Relaxed structures: amorphous Al0.9Ho0.1O0.91N0.39 on GaN

The learned potential PET-MAD made the insulator by melting and quenching. DFT then relaxed each cell, the stacks only partly.

A periodic stack with two interfaces, and hydrogen caps where the channel is cut (Al54Ga120H18Ho6N146O60), relaxed in r2SCAN:
404
Lattice="9.5674 5.5237 0 -9.5674 5.5237 0 0 0 47.1373" pbc="T T T"
Ga 4.769 2.781 0.002
Ga 6.348 5.458 0.029
Ga -1.649 2.744 0.059
Ga 1.507 2.777 0.134
Ga -1.607 8.324 0.128
N 3.163 1.883 0.626
N -7.982 4.641 0.609
N -4.799 4.564 0.565
N -1.625 4.603 0.627
N 4.696 4.602 0.637
N 6.309 7.343 0.628
N -0.015 7.356 0.642
N 3.128 7.382 0.586
N -0.062 1.829 0.704
N 1.54 4.635 0.676
N 7.982 4.627 0.702
N -3.228 7.395 0.668
Ga -4.782 4.587 2.537
Ga -0.015 1.83 2.617
Ga 3.191 1.845 2.593
Ga -7.977 4.611 2.564
Ga -1.598 4.604 2.582
Ga 1.588 4.615 2.61
Ga 4.771 4.602 2.59
Ga 7.98 4.616 2.612
Ga -3.197 7.366 2.603
Ga 0.006 7.362 2.595
Ga 3.187 7.375 2.555
Ga 6.361 7.365 2.571
N 0 0 3.237
N -4.784 2.762 3.237
N -1.595 2.762 3.237
N 1.595 2.762 3.237
N 4.784 2.762 3.237
N -6.378 5.524 3.237
N -3.189 5.524 3.237
N 0 5.524 3.237
N 3.189 5.524 3.237
N 6.378 5.524 3.237
N -1.595 8.286 3.237
N 1.595 8.286 3.237
Ga 0 0 5.194
Ga -4.784 2.762 5.194
Ga -1.595 2.762 5.194
Ga 1.595 2.762 5.194
Ga 4.784 2.762 5.194
Ga -6.378 5.524 5.194
Ga -3.189 5.524 5.194
Ga 0 5.524 5.194
Ga 3.189 5.524 5.194
Ga 6.378 5.524 5.194
Ga -1.595 8.286 5.194
Ga 1.595 8.286 5.194
N -3.189 1.841 5.835
N 0 1.841 5.835
N 3.189 1.841 5.835
N -7.973 4.603 5.835
N -4.784 4.603 5.835
N -1.595 4.603 5.835
N 1.595 4.603 5.835
N 4.784 4.603 5.835
N 7.973 4.603 5.835
N -3.189 7.365 5.835
N 0 7.365 5.835
N 3.189 7.365 5.835
Ga -3.189 1.841 7.792
Ga 0 1.841 7.792
Ga 3.189 1.841 7.792
Ga -7.973 4.603 7.792
Ga -4.784 4.603 7.792
Ga -1.595 4.603 7.792
Ga 1.595 4.603 7.792
Ga 4.784 4.603 7.792
Ga 7.973 4.603 7.792
Ga -3.189 7.365 7.792
Ga 0 7.365 7.792
Ga 3.189 7.365 7.792
N 0 0 8.432
N -4.784 2.762 8.432
N -1.595 2.762 8.432
N 1.595 2.762 8.432
N 4.784 2.762 8.432
N -6.378 5.524 8.432
N -3.189 5.524 8.432
N 0 5.524 8.432
N 3.189 5.524 8.432
N 6.378 5.524 8.432
N -1.595 8.286 8.432
N 1.595 8.286 8.432
Ga 0 0 10.389
Ga -4.784 2.762 10.389
Ga -1.595 2.762 10.389
Ga 1.595 2.762 10.389
Ga 4.784 2.762 10.389
Ga -6.378 5.524 10.389
Ga -3.189 5.524 10.389
Ga 0 5.524 10.389
Ga 3.189 5.524 10.389
Ga 6.378 5.524 10.389
Ga -1.595 8.286 10.389
Ga 1.595 8.286 10.389
N -3.189 1.841 11.029
N 0 1.841 11.029
N 3.189 1.841 11.029
N -7.973 4.603 11.029
N -4.784 4.603 11.029
N -1.595 4.603 11.029
N 1.595 4.603 11.029
N 4.784 4.603 11.029
N 7.973 4.603 11.029
N -3.189 7.365 11.029
N 0 7.365 11.029
N 3.189 7.365 11.029
H -3.189 1.841 12.049
H 0 1.841 12.049
H 3.189 1.841 12.049
H -7.973 4.603 12.049
H -1.595 4.603 12.049
H 4.784 4.603 12.049
H -3.189 7.365 12.049
H 0 7.365 12.049
H 3.189 7.365 12.049
H -3.189 1.841 16.009
H 0 1.841 16.009
H 3.189 1.841 16.009
H -7.973 4.603 16.009
H -1.595 4.603 16.009
H 4.784 4.603 16.009
H -3.189 7.365 16.009
H 0 7.365 16.009
H 3.189 7.365 16.009
N -3.189 1.841 17.029
N 0 1.841 17.029
N 3.189 1.841 17.029
N -7.973 4.603 17.029
N -4.784 4.603 17.029
N -1.595 4.603 17.029
N 1.595 4.603 17.029
N 4.784 4.603 17.029
N 7.973 4.603 17.029
N -3.189 7.365 17.029
N 0 7.365 17.029
N 3.189 7.365 17.029
Ga 0 0 17.669
Ga -4.784 2.762 17.669
Ga -1.595 2.762 17.669
Ga 1.595 2.762 17.669
Ga 4.784 2.762 17.669
Ga -6.378 5.524 17.669
Ga -3.189 5.524 17.669
Ga 0 5.524 17.669
Ga 3.189 5.524 17.669
Ga 6.378 5.524 17.669
Ga -1.595 8.286 17.669
Ga 1.595 8.286 17.669
N 0 0 19.626
N -4.784 2.762 19.626
N -1.595 2.762 19.626
N 1.595 2.762 19.626
N 4.784 2.762 19.626
N -6.378 5.524 19.626
N -3.189 5.524 19.626
N 0 5.524 19.626
N 3.189 5.524 19.626
N 6.378 5.524 19.626
N -1.595 8.286 19.626
N 1.595 8.286 19.626
Ga -3.189 1.841 20.266
Ga 0 1.841 20.266
Ga 3.189 1.841 20.266
Ga -7.973 4.603 20.266
Ga -4.784 4.603 20.266
Ga -1.595 4.603 20.266
Ga 1.595 4.603 20.266
Ga 4.784 4.603 20.266
Ga 7.973 4.603 20.266
Ga -3.189 7.365 20.266
Ga 0 7.365 20.266
Ga 3.189 7.365 20.266
N -3.189 1.841 22.223
N 0 1.841 22.223
N 3.189 1.841 22.223
N -7.973 4.603 22.223
N -4.784 4.603 22.223
N -1.595 4.603 22.223
N 1.595 4.603 22.223
N 4.784 4.603 22.223
N 7.973 4.603 22.223
N -3.189 7.365 22.223
N 0 7.365 22.223
N 3.189 7.365 22.223
Ga 0 0 22.863
Ga -4.784 2.762 22.863
Ga -1.595 2.762 22.863
Ga 1.595 2.762 22.863
Ga 4.784 2.762 22.863
Ga -6.378 5.524 22.863
Ga -3.189 5.524 22.863
Ga 0 5.524 22.863
Ga 3.189 5.524 22.863
Ga 6.378 5.524 22.863
Ga -1.595 8.286 22.863
Ga 1.595 8.286 22.863
N 0 0 24.82
N -4.784 2.762 24.82
N -1.595 2.762 24.82
N 1.595 2.762 24.82
N 4.784 2.762 24.82
N -6.378 5.524 24.82
N -3.189 5.524 24.82
N 0 5.524 24.82
N 3.189 5.524 24.82
N 6.378 5.524 24.82
N -1.595 8.286 24.82
N 1.595 8.286 24.82
Ga -4.756 4.604 25.44
Ga 1.575 4.604 25.399
Ga 3.181 7.395 25.442
Ga 6.389 7.351 25.437
Ga 0.005 1.833 25.462
Ga 3.199 1.849 25.462
Ga -1.604 4.613 25.468
Ga 4.819 4.587 25.459
Ga -3.192 7.35 25.511
Ga -0.005 7.372 25.488
Ga -1.572 10.118 25.523
Ga 1.589 10.121 25.492
N 1.607 4.661 27.342
N 0.051 1.848 27.404
N -4.683 4.548 27.351
N -1.568 4.608 27.402
N 6.437 7.295 27.356
N -6.352 7.374 27.397
N -0.001 7.374 27.445
N 4.85 4.613 27.466
N -3.199 7.313 27.455
N 3.186 7.393 27.467
N -1.494 10.086 27.514
N 1.639 10.085 27.458
Ga 3.228 5.529 27.705
Ga -1.568 2.754 27.938
Ga -6.274 5.498 27.91
Ga -4.695 2.719 27.974
Ga 1.646 2.813 27.985
Ga 0.008 5.533 28.056
Ga 6.495 5.499 28.131
Ga -1.635 8.222 28.125
Ga -3.162 5.467 28.212
Ga -9.436 5.573 28.206
Ga -4.776 8.258 28.224
Ga 1.557 8.262 28.167
O 1.618 3.333 29.735
O -5.945 5.265 29.67
O -4.427 2.558 29.788
O -1.65 2.883 29.788
O -0.265 5.667 29.879
O 6.975 5.72 29.938
O -1.797 7.91 30.014
N 0.493 0.349 30.1
N 4.872 2.847 30.054
O 1.289 7.948 30.084
N -3.15 5.332 30.2
Al -2.853 1.853 30.735
Al -4.598 4.126 30.718
Al -1.395 4.496 30.662
Al -3.431 7.212 30.71
Al 0.719 2.235 30.802
Al -7.22 5.528 30.849
Al -0.328 7.324 30.875
Al 8.507 5.212 30.993
Ho 3.375 3.824 31.275
Al 2.511 7.872 31.425
N 2.285 1.674 31.67
N -6.215 3.999 31.725
O 2.987 6.209 31.739
N -0.302 3.442 31.907
O -0.469 9.263 31.869
O -1.627 1.037 31.99
O -3.498 3.028 31.98
O -0.724 6.2 32.312
O -3.655 7.108 32.481
O 4.895 4.224 33.036
Al 0.189 4.798 33.023
O 1.527 7.851 33.005
Al -1.057 2.247 33.191
Al 2.032 1.34 33.38
Al 0.514 9.286 33.37
Al -6.046 4.437 33.496
Al -3.9 2.762 33.741
O 1.88 4.779 33.68
Al 2.595 6.525 33.688
Al -4.488 8.121 33.685
N -7.69 5.079 33.855
O 0.404 1.689 34.1
Ho -2.344 6.162 34.114
O 3.322 2.286 34.169
N 4.329 7.018 34.218
O -2.365 2.17 34.342
N -4.427 4.495 34.309
O -0.771 4.396 34.445
Al 5.203 5.364 34.389
O -0.437 9.901 34.74
Al 2.648 3.744 34.971
O -3.384 7.879 34.984
Al -8.971 5.733 35.141
O -0.82 7.213 35.249
O 2.104 6.748 35.522
O 4.062 4.468 35.581
N 6.458 5.389 35.722
Al -0.201 3.743 35.995
Al 3.845 7.356 36.131
Al -2.519 1.542 36.234
O 1.507 3.232 36.176
Al -4.478 4.265 36.161
Ho -1.906 8.972 36.177
Al 0.508 6.838 36.336
O -3.951 2.606 36.389
O -1.007 2.367 36.649
O -6.167 3.617 36.554
N -8.207 5.79 36.757
O -0.321 5.252 36.947
Al 5.132 4.853 36.98
O -3.571 5.585 36.961
Al 1.78 9.613 37.015
Al 1.629 1.899 37.434
O 4.136 6.265 37.547
N 0.681 8.281 37.518
Al -1.938 5.286 37.736
N 6.11 3.634 37.979
O 7.384 6.317 38.303
O -2.285 3.76 38.438
O 3.115 2.206 38.46
O -1.851 6.689 38.725
Ho -4.134 7.158 38.698
O 0.563 2.434 38.792
Al -1.274 2.266 38.853
Al 6.664 4.906 39.213
Al 0.996 7.793 39.249
Al 4 6.641 39.357
Al 2.017 2.694 39.803
Al -3.35 3.622 39.914
O 5.124 5.427 39.945
N 2.238 6.668 39.854
O 4.908 8.019 40.008
O -3.95 5.312 40.139
Al -1.229 6.745 40.382
N -1.885 2.622 40.639
N -0.063 8.143 40.688
O 7.446 4.729 40.795
O 2.113 1.497 41.05
O 1.968 3.993 40.999
O -0.389 5.311 40.978
O -2.686 7.404 41.157
Al 1.44 5.724 41.254
Ho 6.303 6.514 41.535
Al -1.193 3.831 41.83
Al -3.632 5.97 41.794
Al -1.648 8.898 41.851
Al 1.179 8.44 42.122
Al -6.809 5.835 42.196
Al 1.732 2.806 42.403
N -2.743 4.532 42.7
N -7.146 4.153 42.757
N -5.125 6.411 42.781
N 1.625 6.717 42.966
N 0.12 3.457 43.171
O 4.664 5.856 43.159
N -0.289 9.206 43.196
O -2.998 9.075 43.314
O 7.554 6.426 43.361
O 1.811 1.266 43.471
O -1.469 6.82 43.472
O 2.97 3.49 43.598
Al 3.327 6.748 44.021
Al 5.135 4.398 44.124
Ho -4.728 4.518 44.115
Al -1.695 5.178 44.158
Al -6.058 7.309 44.214
Al 1.142 10.094 44.162
Al 0 7.521 44.273
Al 7.976 4.731 44.36
Al -0.141 1.979 44.478
Al 1.406 4.453 44.473
Al -2.868 7.549 44.499
Al 6.42 7.015 44.678
N 4.716 7.885 44.989
O -4.646 8.27 45.149
N -0.058 0.148 45.154
O -0.037 5.56 45.18
N -3.1 5.771 45.227
O 1.287 8.479 45.247
O -1.757 2.567 45.323
N 6.343 5.275 45.321
O 2.765 5.51 45.266
O -6.187 5.815 45.304
O -1.545 8.406 45.418
O 1.1 2.973 45.495
Ga 4.725 8.212 46.949
Ga -0.027 0.03 47.052
Ga -0.049 5.523 47.132
Ga 3.108 5.538 47.132
Ga -6.378 5.561 47.128
Ga -3.21 5.556 47.072
Ga 1.539 8.332 47.099

A periodic stack with two interfaces, and hydrogen caps where the channel is cut (Al54Ga120H18Ho6N146O60), relaxed in r2SCAN:
404
Lattice="9.5674 5.5237 0 -9.5674 5.5237 0 0 0 47.2707" pbc="T T T"
Ga 0.002 0.05 0.016
Ga -1.591 2.807 0.023
Ga -3.143 5.521 0.001
Ga 1.571 8.302 -0.003
Ga 1.646 2.81 0.056
Ga 6.464 5.539 0.065
Ga -4.703 8.277 0.052
N 0.017 1.883 0.615
N -7.952 4.647 0.592
N -4.752 4.574 0.571
N -1.523 4.641 0.602
N 4.87 4.595 0.649
N -6.33 7.35 0.628
N 3.177 7.395 0.621
N -1.529 10.077 0.599
N -3.139 1.849 0.714
N 1.641 4.634 0.667
N -3.121 7.346 0.654
N 0.025 7.363 0.661
Ga -3.186 1.845 2.627
Ga 0 1.85 2.594
Ga -7.965 4.61 2.57
Ga -4.785 4.599 2.558
Ga -1.58 4.612 2.578
Ga 1.6 4.615 2.593
Ga 4.789 4.603 2.592
Ga -6.371 7.357 2.583
Ga -3.177 7.364 2.599
Ga 0.001 7.363 2.595
Ga 3.185 7.368 2.576
Ga -1.587 10.112 2.583
N 0 0 3.237
N -4.784 2.762 3.237
N -1.595 2.762 3.237
N 1.595 2.762 3.237
N 4.784 2.762 3.237
N -6.378 5.524 3.237
N -3.189 5.524 3.237
N 0 5.524 3.237
N 3.189 5.524 3.237
N 6.378 5.524 3.237
N -1.595 8.286 3.237
N 1.595 8.286 3.237
Ga 0 0 5.194
Ga -4.784 2.762 5.194
Ga -1.595 2.762 5.194
Ga 1.595 2.762 5.194
Ga 4.784 2.762 5.194
Ga -6.378 5.524 5.194
Ga -3.189 5.524 5.194
Ga 0 5.524 5.194
Ga 3.189 5.524 5.194
Ga 6.378 5.524 5.194
Ga -1.595 8.286 5.194
Ga 1.595 8.286 5.194
N -3.189 1.841 5.835
N 0 1.841 5.835
N 3.189 1.841 5.835
N -7.973 4.603 5.835
N -4.784 4.603 5.835
N -1.595 4.603 5.835
N 1.595 4.603 5.835
N 4.784 4.603 5.835
N 7.973 4.603 5.835
N -3.189 7.365 5.835
N 0 7.365 5.835
N 3.189 7.365 5.835
Ga -3.189 1.841 7.791
Ga 0 1.841 7.791
Ga 3.189 1.841 7.791
Ga -7.973 4.603 7.791
Ga -4.784 4.603 7.791
Ga -1.595 4.603 7.791
Ga 1.595 4.603 7.791
Ga 4.784 4.603 7.791
Ga 7.973 4.603 7.791
Ga -3.189 7.365 7.791
Ga 0 7.365 7.791
Ga 3.189 7.365 7.791
N 0 0 8.432
N -4.784 2.762 8.432
N -1.595 2.762 8.432
N 1.595 2.762 8.432
N 4.784 2.762 8.432
N -6.378 5.524 8.432
N -3.189 5.524 8.432
N 0 5.524 8.432
N 3.189 5.524 8.432
N 6.378 5.524 8.432
N -1.595 8.286 8.432
N 1.595 8.286 8.432
Ga 0 0 10.389
Ga -4.784 2.762 10.389
Ga -1.595 2.762 10.389
Ga 1.595 2.762 10.389
Ga 4.784 2.762 10.389
Ga -6.378 5.524 10.389
Ga -3.189 5.524 10.389
Ga 0 5.524 10.389
Ga 3.189 5.524 10.389
Ga 6.378 5.524 10.389
Ga -1.595 8.286 10.389
Ga 1.595 8.286 10.389
N -3.189 1.841 11.029
N 0 1.841 11.029
N 3.189 1.841 11.029
N -7.973 4.603 11.029
N -4.784 4.603 11.029
N -1.595 4.603 11.029
N 1.595 4.603 11.029
N 4.784 4.603 11.029
N 7.973 4.603 11.029
N -3.189 7.365 11.029
N 0 7.365 11.029
N 3.189 7.365 11.029
H -3.189 1.841 12.049
H 0 1.841 12.049
H 3.189 1.841 12.049
H -7.973 4.603 12.049
H -1.595 4.603 12.049
H 4.784 4.603 12.049
H -3.189 7.365 12.049
H 0 7.365 12.049
H 3.189 7.365 12.049
H -3.189 1.841 16.009
H 0 1.841 16.009
H 3.189 1.841 16.009
H -7.973 4.603 16.009
H -1.595 4.603 16.009
H 4.784 4.603 16.009
H -3.189 7.365 16.009
H 0 7.365 16.009
H 3.189 7.365 16.009
N -3.189 1.841 17.029
N 0 1.841 17.029
N 3.189 1.841 17.029
N -7.973 4.603 17.029
N -4.784 4.603 17.029
N -1.595 4.603 17.029
N 1.595 4.603 17.029
N 4.784 4.603 17.029
N 7.973 4.603 17.029
N -3.189 7.365 17.029
N 0 7.365 17.029
N 3.189 7.365 17.029
Ga 0 0 17.669
Ga -4.784 2.762 17.669
Ga -1.595 2.762 17.669
Ga 1.595 2.762 17.669
Ga 4.784 2.762 17.669
Ga -6.378 5.524 17.669
Ga -3.189 5.524 17.669
Ga 0 5.524 17.669
Ga 3.189 5.524 17.669
Ga 6.378 5.524 17.669
Ga -1.595 8.286 17.669
Ga 1.595 8.286 17.669
N 0 0 19.626
N -4.784 2.762 19.626
N -1.595 2.762 19.626
N 1.595 2.762 19.626
N 4.784 2.762 19.626
N -6.378 5.524 19.626
N -3.189 5.524 19.626
N 0 5.524 19.626
N 3.189 5.524 19.626
N 6.378 5.524 19.626
N -1.595 8.286 19.626
N 1.595 8.286 19.626
Ga -3.189 1.841 20.266
Ga 0 1.841 20.266
Ga 3.189 1.841 20.266
Ga -7.973 4.603 20.266
Ga -4.784 4.603 20.266
Ga -1.595 4.603 20.266
Ga 1.595 4.603 20.266
Ga 4.784 4.603 20.266
Ga 7.973 4.603 20.266
Ga -3.189 7.365 20.266
Ga 0 7.365 20.266
Ga 3.189 7.365 20.266
N -3.189 1.841 22.223
N 0 1.841 22.223
N 3.189 1.841 22.223
N -7.973 4.603 22.223
N -4.784 4.603 22.223
N -1.595 4.603 22.223
N 1.595 4.603 22.223
N 4.784 4.603 22.223
N 7.973 4.603 22.223
N -3.189 7.365 22.223
N 0 7.365 22.223
N 3.189 7.365 22.223
Ga 0 0 22.863
Ga -4.784 2.762 22.863
Ga -1.595 2.762 22.863
Ga 1.595 2.762 22.863
Ga 4.784 2.762 22.863
Ga -6.378 5.524 22.863
Ga -3.189 5.524 22.863
Ga 0 5.524 22.863
Ga 3.189 5.524 22.863
Ga 6.378 5.524 22.863
Ga -1.595 8.286 22.863
Ga 1.595 8.286 22.863
N 0 0 24.82
N -4.784 2.762 24.82
N -1.595 2.762 24.82
N 1.595 2.762 24.82
N 4.784 2.762 24.82
N -6.378 5.524 24.82
N -3.189 5.524 24.82
N 0 5.524 24.82
N 3.189 5.524 24.82
N 6.378 5.524 24.82
N -1.595 8.286 24.82
N 1.595 8.286 24.82
Ga -0.007 1.838 25.48
Ga 3.169 1.843 25.481
Ga -4.777 4.615 25.469
Ga -1.617 4.604 25.469
Ga 1.592 4.585 25.495
Ga 4.796 4.608 25.452
Ga 7.97 4.61 25.466
Ga -3.192 7.37 25.459
Ga -0.012 7.368 25.472
Ga 3.182 7.368 25.467
Ga 6.374 7.36 25.48
Ga 1.595 10.114 25.505
N -0.067 1.814 27.425
N 3.094 1.837 27.442
N -1.688 4.614 27.411
N 4.803 4.619 27.382
N 7.967 4.623 27.396
N -4.785 4.658 27.409
N -0.091 7.349 27.434
N -3.239 7.419 27.387
N 3.139 7.354 27.413
N 6.333 7.362 27.432
N 1.566 4.548 27.487
N 1.59 10.058 27.505
Ga -4.825 2.822 28.028
Ga -1.652 2.776 28.041
Ga 4.706 2.784 27.989
Ga -0.069 5.494 28.023
Ga 3.193 5.484 27.988
Ga -6.385 5.522 28.068
Ga 6.401 5.521 28.134
Ga -3.231 5.614 28.131
Ga 1.503 8.17 28.12
Ga -1.666 8.336 28.052
Ga -0.017 11.016 28.09
Ga 1.491 2.688 28.209
O 4.438 2.973 29.82
O -0.303 5.224 29.798
O 3.581 5.585 29.829
O -1.816 2.842 29.939
O -6.174 5.678 29.917
O -3.433 6.245 29.898
O 1.523 7.427 29.927
N 4.64 8.362 29.922
O -1.777 8.614 29.902
O 0.015 10.774 29.928
O 0.901 2.346 30.01
N 6.478 5.578 30.091
Al 3.217 7.222 30.362
Al -3.29 1.969 30.477
Al 4.907 4.574 30.592
Al -0.245 3.639 30.725
Al -4.958 6.793 30.787
Al -1.439 10.19 30.896
Al -2.523 7.412 30.977
Al 0.9 0.786 31.165
Al -5.913 4.271 31.171
Al 0.424 6.231 31.214
O 1.054 4.604 31.66
O -1.295 6.52 31.804
O -7.634 4.826 31.947
N -4.012 7.896 32.041
O 3.411 7.978 31.992
O -0.79 0.578 32.088
O 4.643 5.264 32.217
O -3.351 1.996 32.305
N -5.109 5.416 32.338
O 1.78 1.846 32.481
O -0.682 3.176 32.494
O -1.295 9.158 32.472
O 0.825 7.194 32.706
Al 4.614 6.901 32.818
Al -1.708 1.857 32.989
Al 1.081 3.471 33.061
Al -6.761 6.023 33.196
Al -0.902 7.519 33.29
Al -4.061 6.549 33.386
Ho 4.243 3.621 33.636
Ho 2.11 8.466 33.781
O 2.32 4.466 33.939
Ho -0.506 10.425 34.086
O 3.717 6.977 34.276
O -5.688 7.051 34.265
N -2.442 6.895 34.386
O -7.829 5.288 34.539
N -1.659 1.305 34.758
O 0.071 8.4 34.818
O 0.726 3.102 34.979
Al 1.456 4.754 35.516
O 5.193 3.63 35.582
O -2.092 3.981 35.645
O -1.996 9.799 35.588
Al -0.826 2.68 35.661
Al -2.835 8.226 35.706
Al -1.736 5.782 35.801
N 0.086 5.872 36.018
Al 3.667 6.581 35.995
Al 6.909 5.842 36.09
O 5.441 6.939 36.1
O 2.325 7.904 36.191
Al -3.58 3.202 36.325
Ho -7.598 6.631 36.279
Al 0.501 7.609 36.411
N -4.923 4.428 36.497
N 2.903 5.02 36.68
Al 4.172 3.65 37.032
O -0.147 1.95 37.119
N -2.698 6.943 37.123
O -5.74 7.356 37.171
Al 3.16 9.155 37.243
O -7.716 4.819 37.546
Al -4.41 6.022 37.471
O -2.825 2.786 37.91
O 7.244 5.741 37.855
O -0.092 8.311 38.077
Al -1.367 1.67 38.415
N 4.795 4.303 38.599
N 3.696 8.012 38.606
Al -1.774 7.436 38.753
Al -4.194 3.335 38.89
O -4.079 5.085 38.948
Al 0.773 9.844 38.9
Ho 2.895 5.587 39.117
O -0.166 0.257 39.306
Al 6.462 4.922 39.264
Al 4.886 2.986 39.904
O -1.599 6.058 39.856
N -1.112 2.67 40.004
O -5.39 6.928 39.976
N -2.657 8.622 39.979
O 0.918 5.157 40.296
Al -0.796 4.552 40.418
Al 3.329 8.379 40.408
Al 0.125 1.469 40.544
N 1.888 9.684 40.466
O -4.281 3.231 40.702
N 6.293 6.161 40.711
Al -6.739 6.076 40.812
Ho -3.683 5.554 41.126
N 4.026 3.961 41.219
N 3.068 6.762 41.208
N 1.634 1.8 41.317
Al -2.59 2.541 41.261
Al 4.583 5.737 41.588
O -2.017 4.238 41.744
Al -1.727 8.262 41.801
Al 1.387 6.079 41.852
Al 0.76 9.27 42.014
Al 2.411 3.294 42.05
O -5.68 5.564 42.072
Al 7.153 5.501 42.237
N -0.961 9.942 42.171
N 0.182 7.466 42.562
Al 5 3.384 42.774
N -3.187 7.589 42.823
N 1.586 4.648 42.938
O -1.954 1.565 42.991
N 5.484 5.189 43.167
O 1.921 9.764 43.284
O 3.517 2.593 43.354
O -4.337 3.996 43.439
Al -5.91 4.725 43.537
Al 0.062 7.352 44.479
Al -3.105 7.081 44.602
Al -1.54 1.189 44.678
Al 1.925 4.747 44.668
Al 5.033 6.058 44.736
Al -3.314 3.66 44.758
Al -8.259 4.773 44.824
Al 3.268 1.945 44.906
N -6.596 5.624 45.208
O -0.078 0.286 45.332
O -1.566 7.704 45.344
O -1.78 2.827 45.401
O -3.107 5.381 45.385
N 3.456 5.478 45.382
O 0.528 5.811 45.388
O 5.108 7.92 45.447
O 1.956 3.016 45.508
O 6.696 5.781 45.502
O -4.583 7.76 45.506
O 1.005 8.634 45.478
Ga -6.326 5.512 47.142
Ga 3.253 5.53 47.199
Ga 0.095 5.562 47.215
Ga -1.536 8.223 47.202
Ga 4.81 8.206 47.266
